Relaxed structures from a DFT study of these cases:
- As on Ga's site with added H near the interface of Al2O3 on As-terminated In0.5Ga0.5As(001)
- As on Ga's site near the interface of Al2O3 on As-terminated In0.5Ga0.5As(001)

They can include metastable forms and reference structures, such as a clean host or a free molecule. Learned potentials proposed many of the starting structures, and made any amorphous part.

A periodic cell (Al58As57Ga23H5In24O81, net moment 1 μB), relaxed in r2SCAN:
248
Lattice="11.849 0 0 0 11.7451 0 -0.5169 -0.4714 31.2563" pbc="T T T"
As 0.941 0.744 0.208
As 7.949 2.066 0.238
As 4.133 4.689 0.192
As 8.123 7.734 0.247
As 10.651 4.829 0.395
H 5.237 5.715 0.393
As 0.674 6.495 0.488
As 3.481 9.36 0.632
As 9.606 9.694 0.631
In 5.803 8.71 1.545
In 11.812 2.753 1.553
Ga 2.656 11.477 1.59
Ga 8.527 -0.004 1.738
In 5.726 2.934 1.679
Ga 2.624 5.696 1.891
Ga 9.008 5.935 1.85
In 11.694 8.603 1.88
As 4.112 1.3 3.012
As 10.1 1.374 3.09
As 7.392 4.414 3.102
As 4.194 7.172 3.159
As 7.26 10.161 3.204
As 1.417 4.107 3.298
As 1.397 10.141 3.281
As 10.136 7.278 3.51
Ga 8.715 2.829 4.545
Ga 2.821 8.642 4.623
In 5.666 11.657 4.636
Ga 2.853 2.718 4.673
In 5.72 5.71 4.689
In 11.584 11.605 4.666
In 11.721 5.639 4.777
Ga 8.654 8.741 4.77
As 7.375 1.343 6.038
As 1.425 1.276 6.124
As 1.452 7.225 6.121
As 4.138 10.119 6.116
As 4.174 4.192 6.165
As 10.025 4.218 6.155
As 7.289 7.215 6.168
As 10.042 10.167 6.21
Ga 2.799 5.761 7.537
Ga 8.68 -0.096 7.614
In 5.828 2.75 7.59
In 11.641 2.718 7.591
Ga 8.673 5.734 7.61
In 11.666 8.646 7.63
Ga 2.727 11.507 7.588
In 5.721 8.692 7.653
As 4.255 1.156 8.965
As 1.308 4.391 8.954
As 10.062 1.3 9.108
As 7.322 4.282 9.109
As 4.127 7.173 9.076
As 10.04 7.188 9.095
As 1.383 10.119 9.127
As 7.334 10.175 9.096
H 4.117 4.031 9.311
As 3.155 3.164 10.165
Ga 8.722 2.817 10.527
Ga 2.763 8.615 10.547
In -0.147 -0.094 10.64
In 11.576 5.703 10.617
In 5.748 5.793 10.603
Ga 8.712 8.72 10.563
In 5.76 11.559 10.666
As 7.362 1.401 12.032
As 1.466 1.452 11.959
As 1.353 7.169 12.025
As 7.34 7.259 12.042
As 4.14 10.037 12.033
As 10.066 4.162 12.095
As 10.081 10.169 12.058
As 4.201 4.371 12.199
Ga 2.709 -0.147 13.304
Ga 8.659 5.699 13.426
Ga 8.755 -0.029 13.501
In -0.202 8.656 13.536
In -0.141 2.691 13.6
In 5.8 2.798 13.615
Ga 2.61 5.694 13.567
In 5.732 8.635 13.625
As 4.109 1.217 14.801
As 9.96 7.134 14.896
As 1.417 10.233 14.861
As 7.399 10.269 14.909
As 3.991 7.118 14.984
As 7.315 4.415 15.081
As 10.112 1.326 15.175
As 1.345 4.22 15.164
Ga 8.772 8.778 16.334
Ga 2.835 8.859 16.331
In 5.611 -0.204 16.389
Ga 2.775 2.518 16.421
Ga 8.695 2.922 16.487
In 11.512 5.777 16.506
In -0.108 -0.247 16.646
In 5.512 5.71 16.606
As 0.739 7.96 17.545
As 6.575 7.97 17.526
H 8.411 0.317 17.742
As 2.112 0.58 17.799
As 7.309 1.36 17.778
As 4.558 3.497 17.771
As 4.67 9.605 17.902
As 10.623 9.45 17.959
As 9.977 4.502 18.258
H 1.042 7.658 18.999
Al 3.004 3.962 19.443
O 9.607 -0.232 19.745
O 1.404 4.676 19.751
O 6.878 5.898 19.827
Al -0.168 3.756 19.866
Al 6.923 7.85 19.915
O 0 1.971 19.972
Al 8.633 5.712 19.977
Al 1.577 1.068 20.092
Al 7.469 1.752 20.199
O 6.947 9.622 20.19
O 4.521 0.373 20.316
O 8.774 7.487 20.405
Al 10.406 1.059 20.502
O 9.138 2.343 20.525
Al 8.334 10.678 20.52
O 3.821 5.174 20.559
Al 5.623 10.83 20.607
O 2.742 2.514 20.666
O 6.108 2.813 20.707
Al 4.506 1.987 20.753
Al 5.476 5.754 20.88
O 7.126 0.174 20.953
Al 2.13 5.854 21.04
O 5.458 7.522 21.089
O 1.149 -0.106 21.294
O 2.636 7.531 21.406
O 11.148 3.877 21.593
O 8.743 4.965 21.607
O 0.387 6.403 21.598
Al 9.854 8.252 21.656
O -0.298 8.905 21.845
O 9.137 9.877 21.88
Al 9.341 3.332 22.019
Al 4.146 8.329 22.007
O 4.736 10.046 22.006
O 10.505 0.747 22.281
O 6.243 5.141 22.41
Al 1.085 7.862 22.392
Al 0.662 10.412 22.375
O 4.423 2.669 22.495
Al 6.186 3.34 22.461
O 1.989 4.774 22.499
O 7.801 2.558 22.645
Al 0.188 5.001 22.629
Al 2.716 3.205 22.726
Al 7.931 5.911 22.92
O 9.302 7.169 22.987
O 1.942 9.404 23.036
Al 9.746 10.859 23.217
Al 11.418 1.852 23.338
O 1.246 2.429 23.303
Al 4.802 10.984 23.569
O 5.898 0.751 23.745
O 10.105 3.006 23.678
O 4.111 7.724 23.712
O 11.42 10.738 23.822
O 8.479 0.028 24.008
Al 7.48 1.485 24.013
O 3.539 0.521 24.107
O 1.243 7.299 24.09
O 7.103 7.076 24.219
O 6.123 3.156 24.311
O -0.4 5.176 24.316
Al 4.642 1.947 24.426
O 8.319 4.864 24.384
O 6.144 10.01 24.36
O 9.071 9.445 24.529
O 3.231 3.303 24.608
Al 8.824 7.723 24.621
Al 2.593 8.57 24.56
Al 5.407 7.191 24.775
O 3.777 9.973 24.843
Al 9.963 4.303 24.901
O -0.025 1.408 25.018
Al 7.724 10.45 24.953
Al 6.688 4.628 25.106
Al 1.536 2.398 25.202
O 5.129 5.486 25.261
Al 0.833 6.073 25.32
Al -0.121 -0.282 25.401
Al 3.03 -0.292 25.663
O 7.907 1.665 25.807
Al 3.617 4.618 25.798
O 2.496 5.906 25.935
O 1.367 10.742 25.932
O 9.584 6.963 25.955
Al 5.328 9.852 25.981
O 0.992 3.7 26.228
O 2.466 1.307 26.275
O 4.949 1.97 26.255
O 5.339 8.093 26.308
O 2.251 8.439 26.32
O 9.869 3.458 26.447
O 10.325 0.034 26.48
Al 9.538 1.666 26.597
O 7.118 10.258 26.589
Al 6.564 2.326 26.762
O 6.828 4.09 26.752
O 0.314 6.701 26.904
O 4.425 11.115 26.871
Al 10.604 7.543 27.236
O 11.16 9.243 27.259
Al 1.153 9.554 27.338
O 3.526 3.856 27.441
Al 3.512 2.036 27.527
Al 2.163 6.981 27.471
Al 1.115 3.659 27.968
Al 5.222 7.618 28.041
Al 10.635 10.815 27.986
O 3.851 6.526 28.246
Al 9.704 3.705 28.301
Al 6.769 4.843 28.345
Al 7.699 10.016 28.253
O 9.39 1.929 28.369
O 6.908 2.019 28.428
O 6.604 6.579 28.415
O 8.415 8.462 28.364
O 0.476 11.125 28.367
O 1.862 2.132 28.605
Al 4.761 11.217 28.637
O 11.366 4.103 28.677
O 1.699 5.291 28.693
O 1.784 8.44 28.659
O 9.059 11.11 28.718
O 8.477 4.91 28.757
O 10.355 6.756 28.829
O 4.716 9.157 28.775
O 4.462 1.337 28.894
Al 3.631 4.888 28.968
O 6.555 11.17 29.007
Al 8.453 6.856 29.086
Al 8.01 0.802 29.204
O 5.435 4.097 29.214
O 2.984 11.034 29.172
Al 1.564 0.459 29.336
Al -0.069 5.733 29.337
Al 3.072 9.273 29.579
Al 5.675 2.353 29.7
H 9.519 9.425 30.46

A periodic cell (Al58As57Ga23H5In24O81, net moment 1 μB), relaxed in r2SCAN:
248
Lattice="11.849 0 0 0 11.7451 0 -0.5169 -0.4714 31.2563" pbc="T T T"
As 0.945 0.73 0.201
As 7.952 2.053 0.237
As 4.112 4.637 0.167
As 8.124 7.718 0.236
As 10.64 4.803 0.381
H 5.207 5.669 0.384
As 0.663 6.47 0.479
As 3.483 9.345 0.624
As 9.607 9.678 0.614
In 11.812 2.736 1.541
In 5.804 8.687 1.53
Ga 2.657 11.457 1.583
Ga 8.531 -0.023 1.722
In 5.723 2.906 1.668
Ga 9.003 5.914 1.839
Ga 2.608 5.648 1.867
In 11.688 8.582 1.864
As 4.111 1.278 3.007
As 10.106 1.354 3.068
As 7.383 4.395 3.085
As 4.189 7.116 3.111
As 7.265 10.14 3.184
As 1.405 4.084 3.299
As 1.396 10.112 3.263
As 10.135 7.258 3.497
Ga 8.717 2.81 4.512
Ga 2.811 8.568 4.567
In 5.672 11.63 4.621
In 11.593 11.593 4.644
Ga 2.852 2.696 4.665
In 5.707 5.683 4.676
In 11.71 5.621 4.78
Ga 8.654 8.724 4.754
As 7.384 1.334 6.005
As 4.146 10.021 6.029
As 1.432 1.253 6.113
As 10.004 4.197 6.139
As 1.454 7.193 6.121
As 7.283 7.194 6.146
As 4.161 4.18 6.167
As 10.049 10.157 6.186
Ga 2.767 11.418 7.472
Ga 8.689 -0.103 7.584
In 5.845 2.749 7.552
In 11.673 2.752 7.568
Ga 2.779 5.717 7.564
Ga 8.661 5.726 7.598
In 11.666 8.636 7.612
In 5.723 8.665 7.641
As 4.432 0.92 8.747
As 1.301 4.371 8.996
As 10.058 1.333 9.067
As 7.301 4.273 9.107
As 4.114 7.162 9.073
As 10.023 7.197 9.078
As 1.413 10.117 9.089
As 7.376 10.133 9.066
H 3.567 1.88 9.654
In -0.169 -0.106 10.541
Ga 8.717 2.822 10.526
In 5.681 5.734 10.599
In 11.586 5.733 10.559
Ga 2.756 8.612 10.55
Ga 8.714 8.699 10.551
In 5.825 11.516 10.617
As 2.604 3.105 10.856
As 7.347 1.414 12.018
As 1.341 7.185 12.025
As 7.296 7.242 12.017
As 4.165 10.048 12.004
As 10.084 10.191 12.043
As 1.327 1.38 12.144
As 10.056 4.218 12.064
As 4.15 4.403 12.313
Ga 2.806 -0.173 13.359
Ga 8.645 5.732 13.421
Ga 8.751 -0.004 13.487
In -0.196 8.687 13.53
In 5.83 2.838 13.626
Ga 2.622 5.798 13.623
In 5.738 8.651 13.622
In 11.618 2.83 13.686
As 4.134 1.261 14.82
As 9.96 7.166 14.89
As 1.417 10.264 14.873
As 7.403 10.29 14.9
As 3.983 7.208 15.039
As 7.325 4.453 15.099
As 10.079 1.353 15.19
As 1.357 4.286 15.194
Ga 8.774 8.808 16.332
In 5.635 -0.174 16.397
Ga 2.772 2.552 16.431
Ga 2.836 8.928 16.389
Ga 8.691 2.963 16.511
In 11.501 5.825 16.527
In -0.115 -0.202 16.646
In 5.507 5.751 16.61
As 6.585 8.002 17.539
As 0.732 8.006 17.568
H 8.418 0.359 17.754
As 2.108 0.61 17.799
As 7.309 1.396 17.79
As 4.562 3.531 17.766
As 4.699 9.658 17.941
As 10.616 9.495 17.957
As 9.983 4.521 18.27
H 1.015 7.697 19.025
Al 3.007 3.969 19.447
O 9.595 -0.219 19.754
O 1.406 4.682 19.754
O 6.881 5.904 19.831
Al -0.166 3.764 19.873
Al 6.927 7.854 19.926
O -0.001 1.978 19.976
Al 8.635 5.718 19.985
Al 1.578 1.078 20.098
Al 7.463 1.762 20.212
O 6.95 9.62 20.21
O 4.498 0.377 20.326
O 8.778 7.492 20.409
Al 10.402 1.069 20.507
O 9.136 2.353 20.528
Al 8.325 10.688 20.533
O 3.821 5.178 20.566
Al 5.603 10.823 20.583
O 2.742 2.524 20.669
O 6.096 2.821 20.712
Al 4.5 1.987 20.773
O 7.107 0.18 20.944
Al 5.477 5.758 20.882
Al 2.129 5.859 21.043
O 5.456 7.524 21.09
O 1.147 -0.103 21.291
O 2.633 7.536 21.404
O 11.147 3.881 21.599
O 8.742 4.971 21.614
O 0.384 6.407 21.598
Al 9.853 8.26 21.661
O -0.299 8.911 21.843
O 9.137 9.886 21.885
Al 9.339 3.338 22.025
Al 4.144 8.331 22.006
O 4.728 10.047 22
O 10.503 0.756 22.285
O 6.242 5.146 22.413
Al 1.083 7.867 22.391
Al 0.661 10.417 22.375
O 4.418 2.674 22.505
Al 6.182 3.347 22.466
O 1.986 4.782 22.504
O 7.796 2.559 22.642
Al 0.185 5.01 22.633
Al 2.713 3.213 22.735
Al 7.929 5.917 22.927
O 9.301 7.175 22.99
O 1.939 9.407 23.036
Al 9.747 10.866 23.221
Al 11.414 1.86 23.343
O 1.243 2.433 23.304
Al 4.8 10.986 23.561
O 5.895 0.754 23.744
O 10.1 3.012 23.684
O 4.107 7.723 23.71
O 11.42 10.743 23.821
O 8.476 0.033 24.006
Al 7.475 1.49 24.015
O 3.537 0.522 24.103
O 1.239 7.302 24.088
O 7.102 7.082 24.219
O 6.123 3.156 24.313
O 11.445 5.181 24.319
Al 4.639 1.947 24.428
O 8.315 4.867 24.388
O 6.142 10.011 24.353
O 9.071 9.451 24.532
O 3.228 3.306 24.611
Al 8.823 7.729 24.623
Al 2.591 8.571 24.559
Al 5.405 7.192 24.772
O 3.776 9.974 24.838
Al 9.96 4.309 24.908
Al 7.72 10.454 24.949
O -0.027 1.411 25.02
Al 6.686 4.627 25.11
Al 1.534 2.399 25.204
O 5.128 5.487 25.26
Al 0.83 6.078 25.32
Al -0.121 -0.279 25.401
Al 3.028 -0.293 25.659
O 7.904 1.666 25.809
Al 3.615 4.62 25.799
O 2.493 5.908 25.933
O 1.367 10.741 25.927
O 9.583 6.962 25.952
Al 5.326 9.853 25.976
O 0.989 3.702 26.226
O 2.465 1.306 26.272
O 4.948 1.969 26.254
O 5.336 8.095 26.304
O 2.251 8.439 26.318
O 10.323 0.036 26.478
O 9.866 3.459 26.451
Al 9.536 1.667 26.598
O 7.115 10.258 26.584
Al 6.561 2.324 26.767
O 6.825 4.087 26.753
O 0.311 6.704 26.904
O 4.423 11.115 26.866
Al 10.6 7.546 27.235
O 11.158 9.245 27.255
Al 1.152 9.554 27.336
O 3.524 3.854 27.439
Al 3.51 2.034 27.526
Al 2.162 6.98 27.471
Al 1.115 3.659 27.966
Al 5.221 7.617 28.036
Al 10.633 10.816 27.984
O 3.851 6.524 28.243
Al 7.699 10.013 28.247
Al 9.703 3.702 28.308
Al 6.768 4.844 28.344
O 9.387 1.926 28.37
O 6.905 2.02 28.433
O 6.604 6.58 28.406
O 8.418 8.46 28.352
O 0.476 11.126 28.36
O 1.86 2.13 28.601
Al 4.76 11.214 28.632
O 11.367 4.103 28.673
O 1.698 5.295 28.686
O 1.782 8.439 28.657
O 9.057 11.108 28.714
O 8.476 4.911 28.753
O 10.354 6.756 28.827
O 4.716 9.156 28.769
O 4.46 1.334 28.891
Al 3.631 4.885 28.964
O 6.554 11.167 29.001
Al 8.453 6.855 29.08
Al 8.006 0.798 29.204
O 5.435 4.099 29.211
O 2.984 11.031 29.167
Al 1.564 0.456 29.332
Al -0.068 5.734 29.327
Al 3.072 9.269 29.575
Al 5.668 2.354 29.703
H 9.525 9.402 30.444

A periodic cell (Al58As57Ga23H5In24O81, net moment 1 μB), relaxed in r2SCAN:
248
Lattice="11.849 0 0 0 11.7451 0 -0.5169 -0.4714 31.2563" pbc="T T T"
As 0.929 0.74 0.192
As 7.956 2.052 0.238
As 4.122 4.658 0.171
As 8.126 7.73 0.234
As 10.66 4.82 0.374
H 5.223 5.685 0.384
As 0.68 6.491 0.472
As 3.481 9.358 0.626
As 9.611 9.689 0.616
In 11.799 2.742 1.543
In 5.805 8.699 1.528
Ga 2.651 11.479 1.566
Ga 8.532 -0.017 1.728
In 5.726 2.917 1.664
Ga 9.013 5.923 1.819
Ga 2.62 5.676 1.868
In 11.693 8.595 1.862
As 4.109 1.287 2.996
As 10.093 1.364 3.09
As 7.407 4.4 3.064
As 4.197 7.143 3.125
As 1.393 10.143 3.25
As 7.263 10.149 3.191
As 1.41 4.098 3.283
As 10.137 7.262 3.49
Ga 8.692 2.813 4.537
Ga 2.859 2.719 4.647
In 5.749 5.693 4.643
Ga 2.819 8.627 4.561
In 5.664 11.643 4.619
In 11.594 11.602 4.652
In 11.725 5.632 4.766
Ga 8.659 8.727 4.752
As 1.444 1.272 6.113
As 7.334 1.342 6.05
As 4.224 4.171 6.118
As 10.004 4.221 6.136
As 1.464 7.232 6.084
As 4.141 10.07 6.064
As 7.289 7.201 6.151
As 10.042 10.159 6.192
Ga 2.912 5.809 7.43
In 11.546 2.629 7.521
Ga 2.783 11.481 7.54
In 5.765 2.71 7.638
Ga 8.644 5.716 7.612
In 11.673 8.637 7.601
In 5.718 8.675 7.636
Ga 8.624 11.598 7.584
H 1.91 4.834 8.439
As 4.19 1.112 8.992
As 9.969 1.263 9.076
As 7.283 4.267 9.114
As 4.136 7.175 9.083
As 10.022 7.197 9.07
As 1.406 10.112 9.084
As 7.326 10.133 9.089
As 0.895 3.903 9.472
In 11.652 -0.132 10.522
Ga 8.678 2.803 10.535
Ga 2.755 8.615 10.537
As 2.811 2.788 10.6
In 5.678 5.73 10.624
Ga 8.7 8.707 10.559
In 5.764 11.552 10.606
In 11.453 5.785 10.715
As 7.323 1.397 12.039
As 1.358 7.18 12.034
As 7.299 7.236 12.029
As 4.171 10.022 12.01
As 1.381 1.348 12.065
As 9.964 4.193 12.136
As 10.083 10.178 12.055
As 4.147 4.347 12.278
Ga 2.825 -0.192 13.356
Ga 8.75 -0.011 13.491
Ga 8.588 5.721 13.479
In -0.191 8.677 13.54
In -0.185 2.838 13.636
In 5.822 2.849 13.646
Ga 2.647 5.752 13.604
In 5.743 8.637 13.63
As 4.139 1.246 14.826
As 9.958 7.155 14.896
As 1.417 10.266 14.869
As 7.41 10.279 14.908
As 3.982 7.184 15.032
As 7.302 4.44 15.149
As 10.12 1.351 15.159
As 1.372 4.269 15.193
Ga 8.779 8.796 16.343
In 5.644 -0.185 16.403
Ga 2.773 2.522 16.441
Ga 2.839 8.918 16.375
Ga 8.72 2.952 16.504
In 11.509 5.815 16.522
In -0.115 -0.212 16.649
In 5.485 5.741 16.637
As 6.578 7.995 17.541
As 0.736 8 17.558
H 8.436 0.336 17.753
As 2.109 0.586 17.808
As 7.336 1.381 17.782
As 4.557 3.508 17.781
As 4.694 9.651 17.94
As 10.621 9.486 17.966
As 9.991 4.518 18.27
H 1.026 7.691 19.014
Al 3.004 3.965 19.453
O 9.601 -0.221 19.755
O 1.406 4.683 19.757
O 6.883 5.902 19.831
Al -0.163 3.763 19.876
Al 6.928 7.854 19.926
O 0.003 1.977 19.977
Al 8.637 5.717 19.984
Al 1.581 1.075 20.102
Al 7.472 1.761 20.205
O 6.953 9.621 20.209
O 4.505 0.379 20.323
O 8.78 7.491 20.408
Al 10.407 1.067 20.509
O 9.142 2.353 20.528
Al 8.329 10.687 20.532
O 3.823 5.177 20.566
Al 5.607 10.826 20.584
O 2.741 2.521 20.671
O 6.106 2.82 20.708
Al 4.505 1.992 20.761
O 7.112 0.181 20.941
Al 5.479 5.757 20.882
Al 2.132 5.859 21.045
O 5.459 7.523 21.091
O 1.148 -0.102 21.296
O 2.636 7.536 21.403
O 11.151 3.88 21.602
O 8.746 4.97 21.613
O 0.387 6.406 21.6
Al 9.856 8.259 21.66
O -0.296 8.91 21.843
O 9.14 9.884 21.885
Al 9.343 3.337 22.026
Al 4.147 8.332 22.006
O 4.731 10.048 21.999
O 10.506 0.755 22.286
O 6.246 5.145 22.412
Al 1.086 7.867 22.391
Al 0.662 10.415 22.377
O 4.424 2.675 22.498
Al 6.187 3.344 22.464
O 1.992 4.781 22.505
O 7.801 2.559 22.643
Al 0.19 5.008 22.635
Al 2.718 3.212 22.736
Al 7.932 5.916 22.926
O 9.304 7.174 22.989
O 1.942 9.407 23.035
Al 9.748 10.863 23.223
Al 11.418 1.86 23.343
O 1.246 2.435 23.305
Al 4.803 10.986 23.561
O 5.899 0.753 23.744
O 10.104 3.011 23.685
O 4.11 7.724 23.71
O 11.422 10.74 23.823
O 8.479 0.033 24.006
Al 7.479 1.49 24.016
O 3.541 0.523 24.103
O 1.241 7.303 24.088
O 7.105 7.082 24.218
O 6.126 3.156 24.312
O -0.4 5.181 24.32
Al 4.644 1.947 24.428
O 8.318 4.867 24.387
O 6.144 10.011 24.353
O 9.072 9.45 24.531
O 3.234 3.305 24.609
Al 8.825 7.729 24.622
Al 2.594 8.572 24.559
Al 5.408 7.193 24.772
O 3.779 9.975 24.838
Al 9.963 4.309 24.909
Al 7.722 10.454 24.949
O -0.022 1.409 25.018
Al 6.689 4.627 25.109
Al 1.537 2.398 25.203
O 5.131 5.487 25.259
Al 0.832 6.081 25.321
Al -0.118 -0.28 25.402
Al 3.032 -0.292 25.659
O 7.907 1.666 25.809
Al 3.618 4.621 25.797
O 2.494 5.906 25.932
O 1.371 10.74 25.926
O 9.587 6.963 25.951
Al 5.329 9.853 25.976
O 0.993 3.699 26.227
O 2.469 1.306 26.272
O 4.952 1.968 26.254
O 5.339 8.095 26.304
O 2.253 8.438 26.318
O 10.326 0.038 26.478
O 9.868 3.459 26.451
Al 9.538 1.668 26.599
O 7.117 10.26 26.584
Al 6.565 2.324 26.767
O 6.827 4.088 26.753
O 0.313 6.705 26.906
O 4.425 11.114 26.867
Al 10.6 7.548 27.235
O 11.16 9.246 27.254
Al 1.154 9.554 27.335
O 3.529 3.855 27.437
Al 3.514 2.035 27.525
Al 2.165 6.98 27.472
Al 1.118 3.66 27.966
Al 5.223 7.619 28.037
Al 10.636 10.817 27.984
O 3.854 6.525 28.242
Al 7.701 10.015 28.246
Al 9.706 3.704 28.309
Al 6.77 4.845 28.344
O 8.421 8.461 28.349
O 9.392 1.928 28.371
O 6.909 2.02 28.433
O 6.606 6.581 28.407
O 0.479 11.126 28.358
O 1.865 2.133 28.601
Al 4.762 11.215 28.633
O 11.37 4.106 28.67
O 1.702 5.296 28.684
O 1.784 8.44 28.656
O 9.06 11.108 28.713
O 8.478 4.912 28.753
O 10.354 6.758 28.826
O 4.715 9.157 28.771
O 4.464 1.335 28.891
Al 3.635 4.886 28.963
O 6.556 11.167 29.001
Al 8.454 6.857 29.08
Al 8.011 0.799 29.205
O 5.438 4.098 29.211
O 2.984 11.035 29.168
Al 1.564 0.461 29.329
Al -0.065 5.739 29.323
Al 3.071 9.273 29.575
Al 5.673 2.354 29.703
H 9.528 9.422 30.446

A periodic cell (Al58As57Ga23H5In24O81, charge +1), relaxed in r2SCAN:
248
Lattice="11.849 0 0 0 11.7451 0 -0.5169 -0.4714 31.2563" pbc="T T T"
As 0.925 0.726 0.203
As 7.944 2.052 0.245
As 4.112 4.671 0.18
As 8.11 7.721 0.244
As 10.623 4.808 0.384
H 5.216 5.693 0.402
As 0.646 6.472 0.464
As 3.472 9.349 0.634
As 9.588 9.682 0.624
In 11.776 2.729 1.536
In 5.798 8.7 1.529
In 5.698 2.914 1.643
Ga 2.646 11.467 1.578
Ga 8.51 -0.02 1.726
Ga 8.994 5.924 1.842
In 11.681 8.584 1.846
Ga 2.597 5.683 1.861
As 4.097 1.288 3.008
As 10.069 1.36 3.092
As 7.362 4.39 3.068
As 4.173 7.147 3.135
As 7.245 10.15 3.199
As 1.392 4.093 3.271
As 1.375 10.124 3.257
As 10.127 7.274 3.498
Ga 8.651 2.806 4.522
Ga 2.814 2.706 4.638
Ga 2.809 8.63 4.576
In 5.647 11.638 4.625
In 11.572 11.592 4.641
In 11.689 5.604 4.741
In 5.72 5.697 4.651
Ga 8.641 8.733 4.754
As 1.423 1.258 6.109
As 7.306 1.346 6.06
As 9.95 4.224 6.107
As 1.408 7.218 6.087
As 4.12 10.081 6.086
As 4.185 4.151 6.152
As 7.267 7.207 6.151
As 10.024 10.166 6.195
Ga 3.047 5.958 7.32
In 11.519 2.656 7.457
Ga 8.627 5.728 7.604
In 5.72 8.694 7.639
In 11.643 8.656 7.625
Ga 2.765 11.496 7.563
Ga 8.631 11.626 7.587
In 5.764 2.709 7.678
H 1.944 4.902 8.527
As 4.194 1.108 9.035
As 9.998 1.294 9.077
As 7.293 4.273 9.118
As 4.144 7.17 9.116
As 9.991 7.213 9.067
As 1.397 10.114 9.091
As 7.328 10.155 9.09
As 0.926 4.027 9.307
In 11.661 -0.119 10.531
Ga 8.689 2.811 10.539
As 2.855 2.826 10.555
Ga 2.731 8.625 10.555
Ga 8.695 8.725 10.563
In 5.782 11.553 10.64
In 5.702 5.704 10.655
In 11.449 5.812 10.686
As 1.415 1.394 12.019
As 7.347 1.404 12.045
As 1.361 7.168 12.032
As 7.307 7.247 12.03
As 4.178 10.016 12.007
As 9.995 4.197 12.115
As 10.092 10.186 12.051
As 4.173 4.308 12.285
Ga 2.846 -0.163 13.332
Ga 8.769 -0.005 13.498
Ga 8.62 5.733 13.471
In -0.18 8.683 13.536
In -0.162 2.849 13.637
Ga 2.661 5.734 13.596
In 5.755 8.643 13.643
In 5.862 2.842 13.674
As 4.154 1.252 14.823
As 1.426 10.292 14.834
As 9.977 7.165 14.893
As 7.42 10.291 14.906
As 3.993 7.179 15.01
As 7.333 4.455 15.145
As 10.137 1.362 15.15
As 1.385 4.275 15.195
Ga 8.785 8.803 16.337
Ga 2.85 8.933 16.336
In 5.654 -0.178 16.41
Ga 2.786 2.526 16.441
Ga 8.74 2.962 16.513
In 11.52 5.821 16.529
In -0.096 -0.202 16.639
In 5.496 5.747 16.631
As 0.757 8.014 17.529
As 6.587 7.997 17.533
H 8.45 0.343 17.752
As 2.126 0.582 17.799
As 7.349 1.388 17.782
As 4.568 3.521 17.766
As 10.637 9.495 17.946
As 4.69 9.643 17.915
As 10.004 4.52 18.269
H 1.076 7.729 18.983
Al 3.017 3.961 19.453
O 9.611 -0.23 19.75
O 1.416 4.676 19.755
O 6.886 5.903 19.827
Al -0.152 3.756 19.878
Al 6.931 7.853 19.925
O 0.01 1.97 19.969
Al 8.639 5.717 19.985
Al 1.586 1.067 20.096
Al 7.475 1.761 20.216
O 6.954 9.623 20.2
O 4.517 0.366 20.317
O 8.784 7.491 20.404
Al 10.414 1.061 20.506
O 9.148 2.349 20.523
Al 8.338 10.682 20.53
O 3.83 5.172 20.566
Al 5.624 10.827 20.609
O 2.753 2.509 20.654
O 6.098 2.811 20.71
Al 4.505 1.972 20.779
O 7.126 0.179 20.95
Al 5.483 5.756 20.883
Al 2.137 5.852 21.047
O 5.462 7.523 21.09
O 1.154 -0.112 21.289
O 2.64 7.529 21.408
O 11.157 3.873 21.601
O 8.749 4.967 21.61
O 0.391 6.4 21.6
Al 9.859 8.253 21.663
O -0.293 8.903 21.845
O 9.142 9.879 21.884
Al 9.346 3.333 22.023
Al 4.149 8.327 22.012
O 4.738 10.043 22.008
O 10.51 0.751 22.284
O 6.248 5.141 22.411
Al 1.088 7.86 22.395
Al 0.667 10.409 22.376
O 4.42 2.666 22.506
Al 6.186 3.342 22.466
O 1.993 4.774 22.506
O 7.8 2.554 22.636
Al 0.192 5.004 22.637
Al 2.72 3.211 22.755
Al 7.934 5.91 22.927
O 9.304 7.169 22.99
O 1.944 9.4 23.039
Al 9.751 10.858 23.222
Al 11.418 1.854 23.345
O 1.249 2.425 23.312
Al 4.804 10.98 23.572
O 5.901 0.748 23.742
O 10.103 3.006 23.682
O 4.113 7.719 23.715
O 11.426 10.738 23.822
O 8.482 0.028 24.006
Al 7.483 1.484 24.012
O 3.543 0.516 24.111
O 1.242 7.294 24.095
O 7.106 7.076 24.222
O 6.128 3.151 24.313
O -0.398 5.174 24.323
Al 4.646 1.94 24.431
O 8.319 4.861 24.387
O 6.146 10.007 24.362
O 9.074 9.446 24.534
O 3.234 3.301 24.617
Al 8.825 7.725 24.622
Al 2.595 8.565 24.563
Al 5.41 7.19 24.778
O 3.779 9.969 24.846
Al 9.963 4.303 24.906
O -0.031 1.408 25.026
Al 7.725 10.451 24.954
Al 6.69 4.624 25.111
Al 1.533 2.393 25.211
O 5.132 5.484 25.264
Al 0.833 6.07 25.329
Al -0.119 -0.284 25.402
Al 3.03 -0.299 25.665
O 7.911 1.662 25.807
Al 3.621 4.617 25.803
O 2.497 5.903 25.941
O 1.367 10.738 25.934
O 9.586 6.959 25.953
Al 5.33 9.85 25.983
O 0.993 3.697 26.235
O 2.466 1.301 26.279
O 4.954 1.96 26.257
O 5.341 8.092 26.312
O 2.249 8.434 26.322
O 10.325 0.028 26.482
O 9.87 3.455 26.451
Al 9.544 1.662 26.595
O 7.118 10.261 26.59
Al 6.568 2.319 26.762
O 6.826 4.083 26.755
O 0.313 6.69 26.922
O 4.422 11.107 26.877
Al 10.602 7.543 27.234
O 11.16 9.239 27.26
Al 1.152 9.549 27.339
O 3.534 3.849 27.442
Al 3.516 2.029 27.526
Al 2.172 6.98 27.472
Al 1.114 3.649 27.974
Al 5.226 7.615 28.043
Al 10.635 10.811 27.987
O 3.854 6.522 28.25
Al 9.704 3.7 28.301
Al 6.767 4.835 28.348
Al 7.698 10.015 28.252
O 9.392 1.923 28.37
O 6.91 2.018 28.431
O 6.605 6.571 28.415
O 8.406 8.46 28.367
O 0.477 11.118 28.37
O 1.863 2.125 28.611
Al 4.762 11.211 28.641
O 11.365 4.103 28.678
O 1.706 5.282 28.694
O 1.785 8.434 28.662
O 9.061 11.104 28.722
O 8.476 4.905 28.758
O 10.346 6.757 28.826
O 4.718 9.151 28.785
O 4.462 1.33 28.896
Al 3.632 4.882 28.963
O 6.557 11.17 29.01
Al 8.447 6.849 29.074
Al 8.013 0.798 29.2
O 5.435 4.093 29.224
O 2.986 11.03 29.185
Al 1.564 0.452 29.334
Al -0.062 5.743 29.298
Al 3.072 9.266 29.579
Al 5.674 2.347 29.694
H 9.489 9.414 30.45
